Relaxed structures: P-3m1 BaMg2Bi2(0001) on P3221 SiO2(10-10)

4 cells of BaMg2Bi2(0001) on 3 of SiO2(10-10), with [11-20] along [1-210]; the film is strained by +0.3% and −4.1% in the plane and +1.5% along its normal. The learned potential PET-MAD placed the film on the substrate, for up to three pairs of terminations. DFT then relaxed up to 6 Å on each side of the interface, with the rest of the substrate held and the rest of the film rigid, and the same atoms of each slab alone.

The interface (12 Ba, 24 Bi, 24 Mg, 90 O and 45 Si atoms), relaxed in r2SCAN+rVV10:
195
Lattice="4.874 0 0 0 16.1483 0 0 0 60.48" pbc="T T F"
O 4.473 4.505 7.609
O 4.473 9.888 7.609
O 4.473 15.271 7.609
Si 4.843 3.753 8.86
Si 4.843 9.136 8.86
Si 4.843 14.519 8.86
O 4.135 2.419 9.402
O 4.135 7.802 9.402
O 4.135 13.184 9.402
O 1.075 4.196 9.956
O 1.075 9.578 9.956
O 1.075 14.961 9.956
O 2.128 1.178 10.546
O 2.128 6.56 10.546
O 2.128 11.943 10.546
Si 3.595 1.794 10.792
Si 3.595 7.177 10.792
Si 3.595 12.559 10.792
Si 1.16 5.38 11.068
Si 1.16 10.763 11.068
Si 1.16 16.146 11.068
O 4.555 0.599 11.298
O 4.555 5.982 11.298
O 4.555 11.364 11.298
O 3.562 2.972 11.894
O 3.562 8.355 11.894
O 3.562 13.738 11.894
O 1.696 4.76 12.451
O 1.696 10.143 12.451
O 1.696 15.526 12.451
Si 2.619 3.579 13.055
Si 2.619 8.961 13.055
Si 2.619 14.344 13.055
O 1.676 2.396 13.619
O 1.676 7.778 13.619
O 1.676 13.161 13.619
O 3.544 4.193 14.219
O 3.544 9.575 14.219
O 3.544 14.958 14.219
O 4.529 1.19 14.788
O 4.529 6.573 14.788
O 4.529 11.956 14.788
Si 1.132 1.794 15.014
Si 1.132 7.177 15.014
Si 1.132 12.56 15.014
Si 3.569 0 15.314
Si 3.569 5.383 15.314
Si 3.569 10.765 15.314
O 2.092 0.604 15.54
O 2.092 5.987 15.54
O 2.092 11.37 15.54
O 1.107 2.984 16.108
O 1.107 8.367 16.108
O 1.107 13.75 16.108
O 4.112 4.779 16.706
O 4.112 10.161 16.706
O 4.112 15.544 16.706
Si 0.173 3.588 17.274
Si 0.173 8.971 17.274
Si 0.173 14.354 17.274
O 4.112 2.398 17.842
O 4.112 7.781 17.842
O 4.112 13.164 17.842
O 1.107 4.193 18.44
O 1.107 9.575 18.44
O 1.107 14.958 18.44
O 2.092 1.19 19.009
O 2.092 6.573 19.009
O 2.092 11.956 19.009
Si 3.569 1.794 19.235
Si 3.569 7.177 19.235
Si 3.569 12.56 19.235
Si 1.132 0 19.535
Si 1.132 5.383 19.535
Si 1.132 10.765 19.535
O 4.529 0.604 19.761
O 4.529 5.987 19.761
O 4.529 11.37 19.761
O 3.544 2.984 20.329
O 3.544 8.367 20.329
O 3.544 13.75 20.329
O 1.675 4.779 20.927
O 1.675 10.161 20.927
O 1.675 15.544 20.927
Si 2.61 3.588 21.495
Si 2.61 8.971 21.495
Si 2.61 14.354 21.495
O 1.675 2.398 22.063
O 1.675 7.781 22.063
O 1.675 13.164 22.063
O 3.544 4.193 22.661
O 3.544 9.575 22.661
O 3.544 14.958 22.661
O 4.529 1.19 23.23
O 4.529 6.573 23.23
O 4.529 11.956 23.23
Si 1.132 1.794 23.456
Si 1.132 7.177 23.456
Si 1.132 12.56 23.456
Si 3.568 10.771 23.74
Si 3.567 0.005 23.75
Si 3.573 5.378 23.76
O 2.086 0.595 23.966
O 2.092 5.979 23.971
O 2.091 11.368 23.972
O 1.136 8.383 24.538
O 1.113 2.952 24.601
O 1.038 13.702 24.608
O 4.121 4.738 25.138
O 4.116 10.149 25.118
O 4.124 15.565 25.139
Si 0.092 8.887 25.655
Si 4.861 14.254 25.712
Si 0.141 3.537 25.757
O 3.975 7.657 25.984
O 3.743 13.096 25.993
O 4.064 2.323 26.256
O 0.976 4.116 27.044
O 1.775 6.607 26.975
O 0.887 9.442 26.974
O 0.771 14.703 27.062
O 1.504 11.988 27.16
Si 3.056 12.509 27.341
O 2.578 0.415 27.397
Si 3.274 7.148 27.356
Si 3.659 1.606 27.656
O 3.84 11.074 27.712
O 4.122 5.778 27.834
Si 0.596 10.801 27.81
Si 0.905 5.551 27.855
Si 1.28 15.863 28.08
O 0.141 0.884 28.255
O 3.37 8.227 28.475
O 3.272 13.49 28.538
O 3.02 2.678 28.671
Mg 3.092 9.802 29.326
Mg 3.608 4.457 29.463
Mg 4.327 13.659 30.066
Mg 1.968 1.988 30.236
Bi 1.435 6.119 30.41
Bi 0.645 10.755 30.51
Bi 1.817 15.2 30.685
Bi 4.44 2.76 31.562
Ba 4.453 7.883 32.703
Ba 2.046 12.23 33.198
Ba 4.337 16.146 33.173
Ba 2.005 4.109 33.282
Bi 2.001 1.341 35.322
Bi 4.438 5.378 35.322
Bi 2.001 9.415 35.322
Bi 4.438 13.452 35.322
Mg 4.438 2.655 36.283
Mg 2.001 6.693 36.283
Mg 4.438 10.73 36.283
Mg 2.001 14.767 36.283
Mg 2.004 1.375 38.281
Mg 4.441 5.412 38.281
Mg 2.004 9.45 38.281
Mg 4.441 13.487 38.281
Bi 4.439 2.691 39.241
Bi 2.002 6.728 39.241
Bi 4.439 10.765 39.241
Bi 2.002 14.802 39.241
Ba 2.001 4.034 41.469
Ba 4.438 8.071 41.469
Ba 2.001 12.108 41.469
Ba 4.438 16.145 41.469
Bi 2.001 1.341 43.696
Bi 4.438 5.378 43.696
Bi 2.001 9.415 43.696
Bi 4.438 13.452 43.696
Mg 4.438 2.655 44.657
Mg 2.001 6.693 44.657
Mg 4.438 10.73 44.657
Mg 2.001 14.767 44.657
Mg 2.004 1.375 46.655
Mg 4.441 5.412 46.655
Mg 2.004 9.45 46.655
Mg 4.441 13.487 46.655
Bi 4.439 2.691 47.615
Bi 2.002 6.728 47.615
Bi 4.439 10.765 47.615
Bi 2.002 14.802 47.615
Ba 2.002 4.005 49.856
Ba 4.439 8.042 49.856
Ba 2.002 12.079 49.856
Ba 4.439 16.116 49.856
Bi 1.999 1.298 52.189
Bi 4.436 5.335 52.189
Bi 1.999 9.372 52.189
Bi 4.436 13.409 52.189
Mg 4.433 2.607 52.801
Mg 1.996 6.644 52.801
Mg 4.433 10.681 52.801
Mg 1.996 14.718 52.801

The strained slab of P-3m1 BaMg2Bi2(0001) alone (12 Ba, 24 Bi and 24 Mg atoms), relaxed in r2SCAN+rVV10:
60
Lattice="4.874 0 0 0 16.1483 0 0 0 35.84" pbc="T T F"
Mg 2.399 1.789 6.586
Mg 4.835 5.826 6.584
Mg 2.4 9.864 6.588
Mg 4.836 13.899 6.588
Bi 4.839 3.096 7.209
Bi 2.399 7.133 7.204
Bi 4.838 11.168 7.209
Bi 2.401 15.206 7.208
Ba 4.838 0.388 9.542
Ba 2.398 4.425 9.537
Ba 4.837 8.459 9.542
Ba 2.404 12.5 9.541
Bi 2.404 1.693 11.777
Bi 4.841 5.73 11.777
Bi 2.404 9.767 11.777
Bi 4.841 13.804 11.777
Mg 4.841 3.007 12.738
Mg 2.404 7.045 12.738
Mg 4.841 11.082 12.738
Mg 2.404 15.119 12.738
Mg 2.407 1.728 14.737
Mg 4.844 5.764 14.737
Mg 2.407 9.802 14.737
Mg 4.844 13.839 14.737
Bi 4.842 3.043 15.697
Bi 2.405 7.08 15.697
Bi 4.842 11.117 15.697
Bi 2.405 15.154 15.697
Ba 4.841 0.349 17.924
Ba 2.405 4.386 17.924
Ba 4.841 8.423 17.924
Ba 2.405 12.46 17.924
Bi 2.404 1.693 20.151
Bi 4.841 5.73 20.151
Bi 2.404 9.767 20.151
Bi 4.841 13.804 20.151
Mg 4.841 3.007 21.112
Mg 2.404 7.045 21.112
Mg 4.841 11.082 21.112
Mg 2.404 15.119 21.112
Mg 2.407 1.728 23.111
Mg 4.844 5.764 23.111
Mg 2.407 9.802 23.111
Mg 4.844 13.839 23.111
Bi 4.842 3.043 24.071
Bi 2.405 7.08 24.071
Bi 4.842 11.117 24.071
Bi 2.405 15.154 24.071
Ba 4.843 0.32 26.311
Ba 2.406 4.357 26.311
Ba 4.843 8.394 26.311
Ba 2.406 12.431 26.311
Bi 2.402 1.649 28.644
Bi 4.839 5.687 28.644
Bi 2.402 9.724 28.644
Bi 4.839 13.761 28.644
Mg 4.837 2.958 29.256
Mg 2.4 6.996 29.256
Mg 4.837 11.033 29.256
Mg 2.4 15.07 29.256

The interface (12 Ba, 24 Bi, 24 Mg, 90 O and 45 Si atoms), relaxed in r2SCAN+rVV10:
195
Lattice="4.874 0 0 0 16.1483 0 0 0 57.6" pbc="T T F"
O 0.984 3.945 6.606
O 0.984 9.328 6.606
O 0.984 14.711 6.606
O 2.753 0.761 6.844
O 2.753 6.143 6.844
O 2.753 11.526 6.844
Si 1.468 5.165 7.395
Si 1.468 10.547 7.395
Si 1.468 15.93 7.395
Si 3.839 1.584 7.613
Si 3.839 6.967 7.613
Si 3.839 12.349 7.613
O 0.406 1.032 7.701
O 0.406 6.415 7.701
O 0.406 11.797 7.701
O 3.558 2.802 8.557
O 3.558 8.185 8.557
O 3.558 13.568 8.557
O 1.97 4.863 8.959
O 1.97 10.246 8.959
O 1.97 15.629 8.959
Si 2.636 3.586 9.654
Si 2.636 8.969 9.654
Si 2.636 14.352 9.654
O 1.626 2.469 10.229
O 1.626 7.852 10.229
O 1.626 13.235 10.229
O 3.572 4.16 10.841
O 3.572 9.543 10.841
O 3.572 14.926 10.841
O 4.532 1.18 11.364
O 4.532 6.563 11.364
O 4.532 11.946 11.364
Si 1.129 1.802 11.609
Si 1.129 7.185 11.609
Si 1.129 12.568 11.609
Si 3.569 0 11.91
Si 3.569 5.383 11.91
Si 3.569 10.765 11.91
O 2.092 0.604 12.135
O 2.092 5.987 12.135
O 2.092 11.37 12.135
O 1.107 2.984 12.704
O 1.107 8.367 12.704
O 1.107 13.75 12.704
O 4.112 4.779 13.302
O 4.112 10.161 13.302
O 4.112 15.544 13.302
Si 0.173 3.588 13.87
Si 0.173 8.971 13.87
Si 0.173 14.354 13.87
O 4.112 2.398 14.438
O 4.112 7.781 14.438
O 4.112 13.164 14.438
O 1.107 4.193 15.036
O 1.107 9.575 15.036
O 1.107 14.958 15.036
O 2.092 1.19 15.605
O 2.092 6.573 15.605
O 2.092 11.956 15.605
Si 3.569 1.794 15.831
Si 3.569 7.177 15.831
Si 3.569 12.56 15.831
Si 1.132 0 16.131
Si 1.132 5.383 16.131
Si 1.132 10.765 16.131
O 4.529 0.604 16.356
O 4.529 5.987 16.356
O 4.529 11.37 16.356
O 3.544 2.984 16.925
O 3.544 8.367 16.925
O 3.544 13.75 16.925
O 1.675 4.779 17.523
O 1.675 10.161 17.523
O 1.675 15.544 17.523
Si 2.61 3.588 18.091
Si 2.61 8.971 18.091
Si 2.61 14.354 18.091
O 1.675 2.398 18.659
O 1.675 7.781 18.659
O 1.675 13.164 18.659
O 3.544 4.193 19.257
O 3.544 9.575 19.257
O 3.544 14.958 19.257
O 4.529 1.19 19.826
O 4.529 6.573 19.826
O 4.529 11.956 19.826
Si 1.132 1.794 20.052
Si 1.132 7.177 20.052
Si 1.132 12.56 20.052
Si 3.569 0 20.352
Si 3.569 5.383 20.352
Si 3.569 10.765 20.352
O 2.092 0.604 20.578
O 2.092 5.987 20.578
O 2.092 11.37 20.578
O 1.107 2.984 21.146
O 1.107 8.367 21.146
O 1.107 13.75 21.146
O 4.123 4.79 21.742
O 4.119 10.154 21.744
O 4.097 15.536 21.742
Si 0.147 3.569 22.299
Si 0.108 8.9 22.29
Si 0.174 14.364 22.316
O 4.047 2.394 22.823
O 4.026 7.693 22.769
O 4.141 13.153 22.885
O 1.052 4.113 23.517
O 1.064 15.018 23.495
O 0.956 9.378 23.576
O 2.203 11.627 23.768
O 2.025 1.292 24.047
O 2.111 6.444 23.97
Si 3.532 7.155 24.213
Si 3.514 12.472 24.2
Si 3.512 1.887 24.26
Si 1.14 10.672 24.5
Si 1.071 0.093 24.558
Si 1.107 5.339 24.555
O 4.455 0.677 24.789
O 4.541 6.026 24.798
O 4.62 11.437 24.83
O 3.411 8.413 25.225
O 3.545 3.137 25.297
O 3.053 13.563 25.264
O 1.609 4.767 26.014
O 1.681 10.236 26
O 1.636 15.681 25.977
Si 2.448 8.786 26.509
Si 2.678 3.577 26.627
Si 2.215 14.163 26.565
O 1.35 7.676 26.724
O 0.836 13.297 26.791
O 1.889 2.354 27.223
Mg 0.703 11.425 27.423
Mg 1.166 6.034 27.586
Mg 2.205 0.559 27.753
Mg 4.388 14.168 27.983
Bi 3.683 4.887 28.72
Bi 3.954 9.188 28.662
Bi 2.892 11.979 29.254
Bi 4.749 0.32 29.466
Ba 1.303 2.991 30.7
Ba 2.559 14.905 31.437
Ba 2.8 6.883 31.451
Ba 0.419 10.888 31.455
Bi 2.747 1.464 33.574
Bi 0.31 5.5 33.574
Bi 2.747 9.538 33.574
Bi 0.31 13.575 33.574
Mg 0.31 0.149 34.534
Mg 2.747 4.186 34.534
Mg 0.31 8.223 34.534
Mg 2.747 12.26 34.534
Mg 2.75 1.429 36.533
Mg 0.313 5.466 36.533
Mg 2.75 9.503 36.533
Mg 0.313 13.54 36.533
Bi 0.311 0.114 37.493
Bi 2.748 4.151 37.493
Bi 0.311 8.188 37.493
Bi 2.748 12.225 37.493
Ba 0.311 2.807 39.72
Ba 2.748 6.845 39.72
Ba 0.311 10.882 39.72
Ba 2.748 14.919 39.72
Bi 2.747 1.464 41.947
Bi 0.31 5.5 41.947
Bi 2.747 9.538 41.947
Bi 0.31 13.575 41.947
Mg 0.31 0.149 42.908
Mg 2.747 4.186 42.908
Mg 0.31 8.223 42.908
Mg 2.747 12.26 42.908
Mg 2.75 1.429 44.907
Mg 0.313 5.466 44.907
Mg 2.75 9.503 44.907
Mg 0.313 13.54 44.907
Bi 0.311 0.114 45.867
Bi 2.748 4.151 45.867
Bi 0.311 8.188 45.867
Bi 2.748 12.225 45.867
Ba 0.312 2.837 48.107
Ba 2.749 6.874 48.107
Ba 0.312 10.911 48.107
Ba 2.749 14.948 48.107
Bi 2.745 1.507 50.44
Bi 0.308 5.544 50.44
Bi 2.745 9.581 50.44
Bi 0.308 13.618 50.44
Mg 0.306 0.198 51.052
Mg 2.743 4.235 51.052
Mg 0.306 8.272 51.052
Mg 2.743 12.309 51.052
